Relaxed structures from a DFT study of interstitial O in amorphous In-Ga-Zn oxide (In:Ga:Zn = 3:1:1)

They can include metastable forms and reference structures, such as a clean host or a free molecule. Learned potentials proposed many of the starting structures, and made any amorphous part.

A periodic cell (Ga14In42O99Zn14), relaxed in r2SCAN:
169
Lattice="12.9117 0 0 0 12.9117 0 0 0 12.9117" pbc="T T T"
O 7.91 2.854 0.043
O 2.448 5.437 0.038
O 10.665 3.092 0.165
O 12.301 5.962 0.279
O 10.089 7.956 0.3
In 12.192 1.708 0.412
O 2.126 8.245 0.467
O 10.945 12.752 0.659
O 9 5.616 0.815
O 4.873 8.818 0.816
In 6.083 11.3 0.842
O 8.022 12.459 0.792
O 0.939 0.431 1.01
Zn 8.571 9.068 1.005
In 3.678 6.906 1.112
O 3.819 11.463 1.164
O 12.068 9.595 1.282
In 3.885 0.725 1.444
In 7.034 1.505 1.45
In 0.888 5.16 1.494
Ga 7.181 6.036 1.508
In 12.798 11.614 1.474
O 3.067 2.76 1.719
In 9.291 3.687 1.703
In 10.906 6.495 1.696
O 5.343 5.896 1.925
Zn 0.843 8.603 1.864
O 5.74 0.111 2.263
O 7.457 7.744 2.39
O 9.31 10.271 2.351
In 9.573 12.492 2.356
O 8.923 1.699 2.546
O 5.918 2.979 2.545
O 12.527 1.603 2.577
O 10.904 4.619 2.592
O 0.186 6.966 2.709
O 2.785 5.788 2.802
In 5.564 8.682 2.844
O 1.124 10.404 2.839
In 4.208 4.169 2.887
O 7.867 4.853 2.9
O 6.424 10.551 2.912
Zn 3.004 11.053 2.936
Zn 11.002 9.691 3.05
In 1.622 2.086 3.198
O 11.434 11.774 3.221
O 2.88 0.187 3.281
O 3.606 9.182 3.311
O 0.767 4.087 3.369
O 10.178 7.494 3.386
O 11.564 1.841 3.653
Zn 8.103 10.272 3.88
Ga 6.765 3.861 3.998
Zn 6.223 12.311 3.956
In 11.738 3.895 4.286
In 1.353 6.083 4.34
In 8.31 7.26 4.284
O 8.267 12.227 4.267
Zn 9.221 2.038 4.442
O 3.251 2.777 4.501
O 11.817 9.086 4.72
In 12.082 0.039 4.795
O 5.219 4.598 4.786
O 7.336 2.361 4.927
Ga 11.293 7.365 4.876
In 0.77 9.912 4.866
O 5.669 8.209 4.993
O 1.032 1.01 5.091
O 12.219 5.841 5.167
In 3.315 0.727 5.333
O 9.912 3.643 5.386
O 7.56 5.75 5.411
O 1.732 7.924 5.4
In 3.698 8.793 5.359
O 8.209 9.114 5.417
O 5.079 12.563 5.414
O 2.607 10.648 5.532
O 10.345 0.883 5.663
Zn 5.718 6.339 5.729
O 12.823 11.471 6.035
In 3.555 4.012 6.227
O 9.98 7.235 6.201
In 9.03 12.334 6.224
O 12.409 3.142 6.271
O 1.678 5.093 6.308
O 3.947 6.239 6.585
Ga 0.805 1.981 6.659
Ga 7.019 2.164 6.69
In 9.04 5.11 6.697
Zn 6.585 9.075 6.813
O 10.086 10.737 6.84
Ga 9.561 8.926 6.921
Zn 10.524 2.491 7.03
O 2.595 2.121 7.053
In 12.638 5.089 7.119
O 7.558 0.39 7.283
O 5.317 1.774 7.268
In 2.173 7.105 7.428
Ga 2.513 10.666 7.397
In 5.443 12.474 7.469
O 7.949 3.427 7.589
O 6.073 7.273 7.623
O 3.403 9.014 7.564
O 3.254 12.339 7.608
In 11.978 10.845 7.815
O 10.817 4.458 7.873
O 0.144 6.967 7.868
O 5.883 10.51 7.921
O 4.546 4.194 8.106
O 8.246 9.084 8.203
O 0.294 1.206 8.27
O 10.012 1.207 8.418
Ga 4.803 6.027 8.402
O 1.019 10.201 8.361
O 10.998 8.972 8.55
O 8.72 5.805 8.66
In 2.247 0.799 8.852
Ga 5.028 2.619 8.909
O 3.303 6.814 9.249
In 7.396 7.39 9.225
Zn 7.397 4.284 9.3
In 8.074 0.758 9.383
Zn 4.043 8.692 9.461
Ga 10.137 4.75 9.563
O 5.947 12.8 9.575
In 12.172 7.459 9.67
O 11.909 11.738 9.679
In 11.612 1.014 9.751
O 6.108 5.697 9.786
O 3.727 1.817 9.878
O 6.655 2.499 9.891
In 9.562 9.795 9.891
In 6.377 10.75 10.037
O 8.36 11.566 10.186
O 5.846 8.734 10.33
O 11.193 3.307 10.409
O 2.246 12.337 10.437
O 0.691 6.017 10.496
In 0.825 10.566 10.454
O 10.861 6.104 10.628
O 8.651 8.088 10.704
O 2.609 9.205 10.753
O 8.766 4.36 10.85
In 4.45 0.219 11.129
O 9.389 1.111 11.059
O 12.543 8.87 11.158
In 2.261 7.053 11.342
O 12.853 1.011 11.416
In 12.378 4.651 11.596
Zn 5.388 5.557 11.593
Ga 9.444 2.85 11.727
O 4.99 11.15 11.698
O 10.243 10.381 11.795
Zn 6.248 2.702 11.854
O 4.715 3.832 11.909
In 9.065 6.472 11.866
O 4.32 7.112 11.921
Ga 1.431 0.083 12.092
In 9.399 12.21 12.143
Ga 5.965 8.315 12.231
O 2.967 1.139 12.418
O 1.165 11.116 12.51
In 2.824 3.317 12.572
O 6.904 6.666 12.555
Ga 11.362 9.148 12.552
O 5.624 1.03 12.714
In 3.172 10.023 12.676
O 7.178 9.715 12.775
O 0.679 3.41 12.899

A periodic cell (Ga14In42O99Zn14), relaxed in HSE06:
169
Lattice="12.9117 0 0 0 12.9117 0 0 0 12.9117" pbc="T T T"
O 7.891 2.856 0.044
O 2.435 5.442 0.056
O 10.636 3.05 0.178
O 12.262 5.918 0.301
O 10.093 7.955 0.309
In 12.187 1.71 0.399
O 2.139 8.251 0.475
O 10.936 12.744 0.646
O 8.99 5.617 0.826
O 4.866 8.78 0.838
In 6.087 11.304 0.839
O 8.029 12.453 0.777
O 0.909 0.433 0.993
Zn 8.57 9.058 1.028
In 3.681 6.893 1.109
O 3.826 11.467 1.15
O 12.073 9.615 1.263
In 3.907 0.742 1.432
In 7.04 1.493 1.431
In 0.881 5.174 1.49
Ga 7.161 6.015 1.519
In 12.793 11.623 1.459
O 3.055 2.766 1.716
In 9.282 3.677 1.698
In 10.882 6.477 1.705
O 5.321 5.819 1.866
Zn 0.843 8.614 1.861
O 5.751 0.098 2.24
In 9.573 12.492 2.336
O 7.415 7.713 2.43
O 9.315 10.274 2.365
O 8.918 1.685 2.542
O 5.861 2.903 2.55
O 12.523 1.653 2.571
O 10.857 4.619 2.621
O 0.196 6.965 2.692
O 2.795 5.803 2.816
O 1.11 10.424 2.847
In 4.198 4.175 2.875
O 7.822 4.78 2.869
In 5.555 8.718 2.86
O 6.43 10.561 2.913
Zn 2.989 11.081 2.914
Zn 11.024 9.716 3.031
In 1.613 2.109 3.183
O 11.435 11.807 3.203
O 2.891 0.227 3.257
O 3.616 9.237 3.332
O 0.755 4.106 3.351
O 10.169 7.485 3.388
O 11.599 1.859 3.642
Zn 8.103 10.293 3.887
Ga 6.73 3.788 3.964
Zn 6.223 12.329 3.954
In 11.739 3.906 4.287
In 1.352 6.095 4.328
In 8.317 7.297 4.304
O 8.272 12.234 4.279
Zn 9.231 2.041 4.441
O 3.23 2.819 4.488
O 11.845 9.082 4.678
In 12.088 0.046 4.787
O 5.235 4.585 4.769
O 7.345 2.342 4.934
Ga 11.292 7.378 4.869
In 0.768 9.932 4.873
O 5.635 8.215 5.001
O 1.032 1.015 5.071
O 12.221 5.855 5.157
In 3.344 0.791 5.283
O 9.927 3.642 5.397
O 7.59 5.795 5.419
O 1.741 7.921 5.399
In 3.68 8.815 5.359
O 8.2 9.128 5.425
O 5.064 12.592 5.413
O 2.581 10.642 5.57
O 10.359 0.879 5.657
Zn 5.726 6.334 5.717
O 12.777 11.465 6.032
In 3.556 4.032 6.218
O 10.001 7.268 6.205
In 9.048 12.336 6.218
O 12.435 3.155 6.269
O 1.677 5.101 6.291
Ga 0.83 1.987 6.641
O 3.958 6.204 6.591
Ga 7.041 2.151 6.698
In 9.037 5.104 6.697
Zn 6.571 9.057 6.829
Ga 9.55 8.935 6.931
O 10.074 10.741 6.868
O 2.628 2.084 7.007
Zn 10.542 2.501 7.034
In 12.638 5.106 7.099
O 7.588 0.383 7.292
O 5.347 1.756 7.274
In 2.19 7.089 7.418
Ga 2.519 10.643 7.43
In 5.441 12.475 7.467
O 7.956 3.428 7.58
O 6.064 7.262 7.639
O 3.402 8.992 7.568
O 3.288 12.284 7.685
In 11.973 10.839 7.83
O 10.829 4.481 7.87
O 0.177 6.942 7.902
O 5.904 10.524 7.915
O 4.54 4.169 8.098
O 8.245 9.052 8.217
O 0.339 1.247 8.271
O 10.039 1.228 8.442
Ga 4.8 6.002 8.403
O 1.011 10.198 8.375
O 10.994 8.986 8.58
O 8.722 5.793 8.656
In 2.268 0.778 8.839
Ga 5.037 2.603 8.903
O 3.304 6.795 9.241
In 7.388 7.363 9.228
Zn 7.414 4.273 9.304
In 8.08 0.74 9.386
Zn 4.044 8.659 9.478
Ga 10.155 4.761 9.566
O 5.956 12.797 9.576
In 11.656 1.021 9.73
In 12.182 7.473 9.678
O 11.961 11.77 9.663
O 6.107 5.679 9.784
O 3.739 1.789 9.86
O 6.659 2.494 9.885
In 9.525 9.758 9.902
In 6.364 10.754 10.024
O 8.352 11.544 10.185
O 5.849 8.743 10.346
O 11.214 3.336 10.418
O 2.241 12.349 10.445
O 0.691 6.056 10.54
In 0.831 10.577 10.459
O 10.862 6.126 10.623
O 8.626 8.058 10.713
O 2.613 9.206 10.769
O 8.785 4.362 10.853
In 4.447 0.213 11.129
O 9.348 1.109 11.063
O 12.537 8.888 11.156
O 12.845 1.016 11.415
In 2.265 7.069 11.36
In 12.393 4.666 11.588
Zn 5.38 5.554 11.593
Ga 9.428 2.843 11.729
O 5.003 11.158 11.699
Zn 6.224 2.699 11.844
O 10.227 10.375 11.781
O 4.686 3.829 11.894
In 9.068 6.462 11.879
O 4.311 7.109 11.919
Ga 1.43 0.092 12.09
In 9.403 12.209 12.13
Ga 5.967 8.307 12.245
O 2.968 1.143 12.423
Ga 11.353 9.153 12.546
O 1.176 11.122 12.506
In 2.813 3.323 12.582
O 6.899 6.66 12.567
O 5.613 1.031 12.711
In 3.173 10.024 12.681
O 7.16 9.699 12.82
O 0.677 3.416 12.881

A periodic cell (Ga14In42O99Zn14, charge -1, net moment 1 μB), relaxed in r2SCAN:
169
Lattice="12.9117 0 0 0 12.9117 0 0 0 12.9117" pbc="T T T"
O 7.891 2.804 0.027
O 10.6 2.992 0.235
O 12.272 5.868 0.212
O 0.595 3.361 0.296
O 10.073 7.908 0.307
O 2.102 8.259 0.437
O 10.901 12.741 0.726
In 12.138 1.736 0.76
O 8.978 5.591 0.805
O 4.842 8.789 0.829
O 8.005 12.451 0.806
In 6.065 11.315 0.854
Zn 8.556 9.055 0.983
In 3.648 6.892 1.053
O 3.821 11.476 1.137
O 0.814 0.426 1.189
O 12.03 9.529 1.278
In 3.897 0.762 1.506
In 7.029 1.494 1.467
In 0.881 5.148 1.491
Ga 7.173 6.053 1.481
In 12.718 11.54 1.475
In 9.229 3.683 1.701
In 10.922 6.421 1.673
O 3.044 2.759 1.791
O 5.333 5.882 1.847
Zn 0.824 8.579 1.848
O 5.739 0.119 2.328
O 7.412 7.735 2.407
O 9.282 10.216 2.37
In 9.519 12.429 2.401
O 5.939 3.001 2.536
O 8.951 1.683 2.572
O 10.894 4.535 2.59
O 2.781 5.849 2.749
O 0.153 6.942 2.667
In 4.223 4.222 2.769
O 1.073 10.359 2.847
O 7.843 4.896 2.921
In 5.529 8.694 2.863
O 6.442 10.539 2.903
Zn 2.932 11.064 2.862
Zn 10.964 9.611 3.06
O 12.344 1.789 3.194
O 11.4 11.72 3.221
O 2.816 0.133 3.267
In 1.624 2.088 3.336
O 0.862 4.128 3.415
O 10.146 7.406 3.369
O 3.606 9.294 3.351
Zn 8.094 10.229 3.926
Ga 6.708 3.924 4.028
Zn 6.245 12.266 3.996
In 11.811 3.709 4.196
In 1.345 6.125 4.316
In 8.279 7.17 4.275
O 8.284 12.194 4.298
Zn 9.137 2.114 4.44
In 12.166 0.13 4.624
O 5.091 4.617 4.711
O 11.782 9.003 4.716
O 3.227 2.506 4.772
O 7.273 2.402 4.936
Ga 11.251 7.279 4.87
In 0.693 9.934 4.891
O 5.59 8.228 5.019
O 12.191 5.763 5.107
O 1.111 0.905 5.293
O 9.943 3.648 5.344
In 3.236 0.385 5.363
O 7.474 5.678 5.428
O 1.749 7.999 5.378
In 3.676 8.998 5.4
O 8.189 9.036 5.422
O 10.412 0.947 5.461
O 5.085 12.353 5.454
O 2.5 10.82 5.566
Zn 5.631 6.35 5.721
O 12.652 11.484 5.958
O 12.411 3.054 6.212
O 1.675 5.162 6.23
O 9.94 7.183 6.203
In 9.125 12.446 6.24
In 3.484 3.944 6.309
Ga 6.976 2.148 6.697
In 9.034 5.073 6.686
O 3.938 6.191 6.662
Ga 0.781 1.91 6.8
Zn 6.582 9.071 6.846
Ga 9.557 8.913 6.928
O 10.013 10.758 6.881
Zn 10.558 2.464 6.996
In 12.654 5.033 7.049
O 7.525 0.376 7.247
O 5.276 1.745 7.275
In 2.166 7.124 7.39
Ga 2.441 10.859 7.454
In 5.379 12.465 7.526
O 2.287 2.586 7.553
O 7.956 3.388 7.587
O 6.07 7.276 7.644
O 3.305 9.146 7.562
O 3.167 12.557 7.598
O 0.133 6.928 7.828
In 11.916 10.969 7.818
O 10.84 4.399 7.867
O 5.811 10.478 7.971
O 4.665 4.179 8.107
O 8.235 9.079 8.21
O 0.146 1.05 8.324
O 9.992 1.09 8.304
Ga 4.809 6.023 8.428
O 0.948 10.348 8.383
O 10.995 8.98 8.507
O 8.722 5.77 8.648
Ga 5.075 2.595 8.921
O 3.307 6.877 9.23
In 7.409 7.38 9.237
In 2.022 1.306 9.268
Zn 7.405 4.275 9.307
In 8.059 0.723 9.355
Zn 4.039 8.763 9.415
Ga 10.158 4.726 9.561
In 12.161 7.446 9.635
O 5.96 12.772 9.604
In 11.518 1.013 9.832
O 6.117 5.694 9.821
O 11.744 11.71 9.76
O 6.706 2.478 9.905
In 9.607 9.814 9.893
O 3.882 1.819 10.01
In 6.397 10.726 10.054
O 8.368 11.556 10.2
O 5.842 8.72 10.334
O 11.145 3.255 10.439
O 0.69 6.056 10.472
In 0.771 10.639 10.475
O 2.138 12.471 10.491
O 10.887 6.076 10.593
O 1.373 3.03 10.67
O 8.698 8.079 10.69
O 2.582 9.259 10.731
O 8.776 4.357 10.863
O 9.419 1.092 11.012
O 12.488 8.901 11.117
In 4.391 0.152 11.167
In 2.27 7.066 11.285
In 12.573 4.495 11.534
O 12.756 1.058 11.572
Zn 5.394 5.515 11.628
Ga 9.462 2.834 11.727
O 4.955 11.1 11.68
In 9.106 6.441 11.842
Zn 6.199 2.644 11.858
O 4.315 7.096 11.898
O 10.17 10.348 11.87
O 4.72 3.82 12.074
Ga 1.343 0.125 12.223
Ga 5.945 8.306 12.229
In 9.401 12.22 12.16
O 2.923 1.091 12.527
In 2.719 3.274 12.476
O 6.916 6.682 12.54
Ga 11.33 9.101 12.541
O 1.111 11.146 12.553
O 5.606 0.957 12.745
In 3.16 10.024 12.664
O 7.142 9.715 12.781
O 2.396 5.413 12.886

A periodic cell (Ga14In42O99Zn14, charge -1, net moment 1 μB), relaxed in r2SCAN:
169
Lattice="12.9117 0 0 0 12.9117 0 0 0 12.9117" pbc="T T T"
O 7.868 2.831 0.034
O 2.385 5.439 0.012
O 10.57 3.012 0.237
O 12.261 5.89 0.215
O 0.563 3.358 0.322
O 10.069 7.928 0.313
O 2.11 8.265 0.488
In 12.092 1.729 0.729
O 10.897 12.73 0.737
O 8.962 5.614 0.826
O 8.004 12.448 0.795
O 4.848 8.789 0.851
In 6.068 11.294 0.871
Zn 8.543 9.034 1.018
In 3.655 6.876 1.099
O 0.825 0.487 1.25
O 3.824 11.475 1.174
O 12.037 9.545 1.303
In 3.921 0.776 1.466
In 7.033 1.494 1.457
In 0.859 5.16 1.496
Ga 7.138 6.033 1.491
In 12.74 11.562 1.495
O 3.029 2.76 1.69
In 9.223 3.697 1.708
In 10.917 6.444 1.68
O 5.31 5.824 1.872
Zn 0.833 8.599 1.897
O 5.757 0.104 2.302
O 7.398 7.724 2.41
O 9.266 10.219 2.387
In 9.509 12.429 2.398
O 8.942 1.682 2.568
O 5.885 2.951 2.555
O 10.858 4.577 2.614
O 0.146 6.951 2.688
O 2.779 5.832 2.807
In 4.143 4.146 2.867
O 7.82 4.862 2.917
In 5.523 8.699 2.883
O 1.091 10.399 2.877
O 6.421 10.549 2.948
Zn 2.966 11.1 2.943
In 1.52 2.037 3.114
Zn 10.962 9.625 3.07
O 12.23 1.795 3.159
O 11.386 11.714 3.227
O 2.887 0.2 3.268
O 0.819 4.106 3.383
O 10.161 7.446 3.377
O 3.591 9.272 3.364
Zn 8.083 10.245 3.945
Ga 6.698 3.872 4
Zn 6.212 12.297 4.003
In 11.789 3.704 4.187
In 1.329 6.078 4.34
In 8.295 7.197 4.269
O 8.262 12.206 4.31
Zn 9.149 2.098 4.438
O 3.212 2.782 4.498
In 12.155 0.13 4.61
O 11.794 9.029 4.734
O 5.165 4.625 4.771
O 7.284 2.378 4.938
Ga 11.277 7.298 4.872
In 0.704 9.945 4.917
O 5.609 8.22 5.027
O 1.112 0.959 5.14
O 12.189 5.76 5.113
In 3.315 0.773 5.309
O 9.946 3.632 5.358
O 7.53 5.726 5.441
O 1.711 7.93 5.406
In 3.649 8.86 5.403
O 8.204 9.043 5.431
O 5.032 12.545 5.443
O 10.412 0.938 5.477
O 2.528 10.69 5.61
Zn 5.683 6.348 5.746
O 12.688 11.53 5.983
O 12.413 3.073 6.217
In 3.523 4.011 6.238
O 9.986 7.195 6.223
In 9.134 12.422 6.237
O 1.656 5.096 6.311
O 3.924 6.221 6.626
Ga 0.802 1.925 6.69
Ga 7.01 2.149 6.706
In 9.05 5.083 6.692
Zn 6.584 9.057 6.833
Ga 9.566 8.907 6.935
O 10.034 10.745 6.881
Zn 10.554 2.459 7.005
O 2.576 2.153 7.112
In 12.606 5.054 7.064
O 7.558 0.377 7.259
O 5.311 1.761 7.281
In 2.138 7.09 7.441
Ga 2.476 10.713 7.475
In 5.4 12.467 7.504
O 7.969 3.398 7.593
O 6.059 7.261 7.644
O 3.342 9.035 7.604
O 0.098 6.937 7.837
In 11.936 10.944 7.823
O 3.237 12.357 7.765
O 10.822 4.388 7.882
O 5.864 10.496 7.928
O 4.552 4.178 8.117
O 8.238 9.053 8.213
O 10.036 1.103 8.336
O 0.249 1.167 8.293
Ga 4.785 6.017 8.425
O 0.95 10.261 8.391
O 10.989 8.993 8.545
O 8.722 5.776 8.657
Ga 5.046 2.61 8.924
In 2.204 0.913 8.962
In 7.394 7.365 9.239
Zn 7.404 4.272 9.311
O 3.293 6.828 9.262
In 8.07 0.72 9.365
Zn 4.021 8.703 9.48
Ga 10.148 4.732 9.576
O 5.963 12.778 9.599
In 12.152 7.472 9.657
O 11.845 11.77 9.729
In 11.594 1.055 9.824
O 6.101 5.68 9.803
O 3.809 1.763 9.922
O 6.675 2.487 9.899
In 9.561 9.788 9.904
In 6.374 10.732 10.04
O 8.358 11.545 10.197
O 5.834 8.724 10.342
O 11.134 3.26 10.45
O 0.678 6.116 10.485
In 0.77 10.627 10.495
O 2.115 12.4 10.508
O 10.875 6.086 10.604
O 1.356 3.277 10.698
O 8.656 8.071 10.713
O 2.581 9.256 10.78
O 8.761 4.363 10.869
O 9.386 1.098 11.028
In 4.407 0.172 11.169
O 12.504 8.908 11.155
In 2.243 7.085 11.352
In 12.573 4.524 11.537
O 12.71 1.027 11.618
Zn 5.362 5.531 11.611
Ga 9.445 2.838 11.726
O 4.967 11.12 11.701
O 10.202 10.366 11.839
Zn 6.196 2.689 11.86
O 4.677 3.819 11.941
In 9.095 6.442 11.86
O 4.303 7.112 11.921
Ga 1.33 0.145 12.205
Ga 5.94 8.303 12.246
In 9.407 12.221 12.155
In 2.697 3.298 12.449
O 2.913 1.087 12.486
O 6.89 6.666 12.547
Ga 11.335 9.123 12.565
O 1.101 11.178 12.598
O 5.589 1.005 12.742
In 3.153 10.035 12.709
O 7.145 9.702 12.802

A periodic cell (Ga14In42O99Zn14, charge -1, net moment 1 μB), relaxed in HSE06:
169
Lattice="12.9117 0 0 0 12.9117 0 0 0 12.9117" pbc="T T T"
O 7.855 2.836 0.036
O 2.372 5.45 0.042
O 10.545 2.977 0.248
O 12.221 5.864 0.235
O 0.553 3.368 0.302
O 10.073 7.932 0.32
O 2.122 8.274 0.496
In 12.094 1.729 0.676
O 10.893 12.725 0.721
O 8.956 5.617 0.839
O 8.01 12.442 0.782
O 4.841 8.755 0.873
In 6.067 11.295 0.869
Zn 8.539 9.023 1.04
In 3.653 6.867 1.107
O 0.801 0.502 1.241
O 3.829 11.475 1.156
O 12.04 9.572 1.287
In 7.037 1.482 1.436
In 3.937 0.8 1.454
In 0.838 5.164 1.491
Ga 7.119 6.011 1.51
In 12.738 11.58 1.488
O 3.009 2.767 1.687
In 9.219 3.687 1.705
In 10.892 6.431 1.693
O 5.288 5.766 1.831
Zn 0.825 8.609 1.89
O 5.762 0.089 2.271
O 9.271 10.225 2.394
In 9.513 12.436 2.378
O 7.367 7.693 2.45
O 8.928 1.67 2.565
O 5.812 2.869 2.552
O 10.826 4.575 2.637
O 0.15 6.948 2.674
O 2.794 5.85 2.832
In 4.121 4.152 2.862
O 7.771 4.771 2.878
In 5.515 8.72 2.896
O 1.081 10.419 2.88
O 6.415 10.553 2.949
Zn 2.958 11.117 2.917
In 1.499 2.048 3.092
Zn 10.982 9.655 3.055
O 2.891 0.233 3.237
O 12.236 1.806 3.188
O 11.386 11.749 3.215
O 0.804 4.122 3.361
O 10.154 7.443 3.381
O 3.601 9.307 3.38
Zn 8.077 10.266 3.938
Ga 6.657 3.785 3.956
Zn 6.202 12.315 3.993
In 11.792 3.712 4.188
In 1.325 6.083 4.33
In 8.304 7.256 4.3
O 8.259 12.214 4.302
Zn 9.159 2.09 4.44
O 3.186 2.821 4.482
In 12.153 0.141 4.618
O 11.826 9.028 4.693
O 5.185 4.598 4.761
O 7.293 2.352 4.94
Ga 11.281 7.314 4.864
In 0.705 9.968 4.917
O 5.581 8.215 5.03
O 1.117 0.952 5.132
O 12.192 5.776 5.11
In 3.329 0.827 5.254
O 9.961 3.623 5.368
O 7.568 5.777 5.441
O 1.718 7.915 5.408
In 3.632 8.855 5.398
O 8.192 9.077 5.442
O 5.016 12.584 5.436
O 10.409 0.921 5.494
O 2.512 10.666 5.64
Zn 5.696 6.332 5.734
O 12.659 11.524 5.983
O 12.438 3.083 6.22
In 3.525 4.02 6.232
O 10.003 7.235 6.22
In 9.13 12.397 6.21
O 1.657 5.096 6.299
O 3.936 6.186 6.626
Ga 0.832 1.934 6.675
Ga 7.033 2.135 6.71
In 9.047 5.074 6.688
Zn 6.57 9.041 6.847
Ga 9.561 8.918 6.95
O 10.033 10.749 6.9
Zn 10.57 2.467 7.012
O 2.62 2.108 7.065
In 12.607 5.067 7.05
O 7.6 0.373 7.266
O 5.347 1.74 7.292
In 2.155 7.069 7.433
Ga 2.482 10.671 7.499
In 5.4 12.469 7.497
O 7.968 3.406 7.577
O 3.348 9.002 7.605
O 6.051 7.249 7.656
In 11.937 10.936 7.836
O 3.273 12.282 7.831
O 10.832 4.413 7.879
O 0.13 6.911 7.875
O 5.887 10.513 7.918
O 4.552 4.154 8.109
O 8.238 9.025 8.225
O 0.301 1.212 8.299
O 10.063 1.154 8.384
Ga 4.784 5.992 8.425
O 0.947 10.251 8.405
O 8.722 5.765 8.648
O 10.981 9.008 8.574
In 2.236 0.857 8.93
Ga 5.053 2.592 8.92
In 7.387 7.34 9.239
Zn 7.417 4.263 9.31
O 3.293 6.803 9.255
In 8.082 0.704 9.368
Zn 4.019 8.667 9.499
Ga 10.162 4.746 9.577
O 5.976 12.779 9.593
In 12.161 7.49 9.666
O 11.898 11.805 9.708
In 11.638 1.07 9.81
O 6.1 5.667 9.801
O 3.811 1.732 9.898
O 6.677 2.486 9.893
In 9.522 9.752 9.917
In 6.359 10.739 10.026
O 8.349 11.524 10.195
O 5.834 8.736 10.358
O 11.157 3.29 10.467
O 0.669 6.167 10.539
In 0.772 10.64 10.5
O 2.117 12.4 10.515
O 10.865 6.117 10.593
O 1.391 3.359 10.7
O 8.626 8.042 10.722
O 2.584 9.257 10.797
O 8.777 4.366 10.87
O 9.352 1.096 11.041
In 4.411 0.175 11.171
O 12.496 8.933 11.154
In 2.243 7.104 11.378
In 12.578 4.554 11.537
O 12.715 1.022 11.607
Zn 5.356 5.536 11.612
Ga 9.434 2.835 11.726
O 4.98 11.136 11.7
O 10.189 10.366 11.821
Zn 6.184 2.695 11.853
O 4.66 3.822 11.931
In 9.096 6.436 11.876
O 4.292 7.113 11.924
In 9.408 12.22 12.145
Ga 1.338 0.15 12.198
Ga 5.94 8.295 12.261
O 2.914 1.097 12.487
In 2.697 3.315 12.465
O 6.884 6.66 12.567
Ga 11.325 9.136 12.561
O 1.106 11.191 12.6
O 5.58 1.016 12.737
In 3.154 10.037 12.711
O 7.127 9.688 12.845
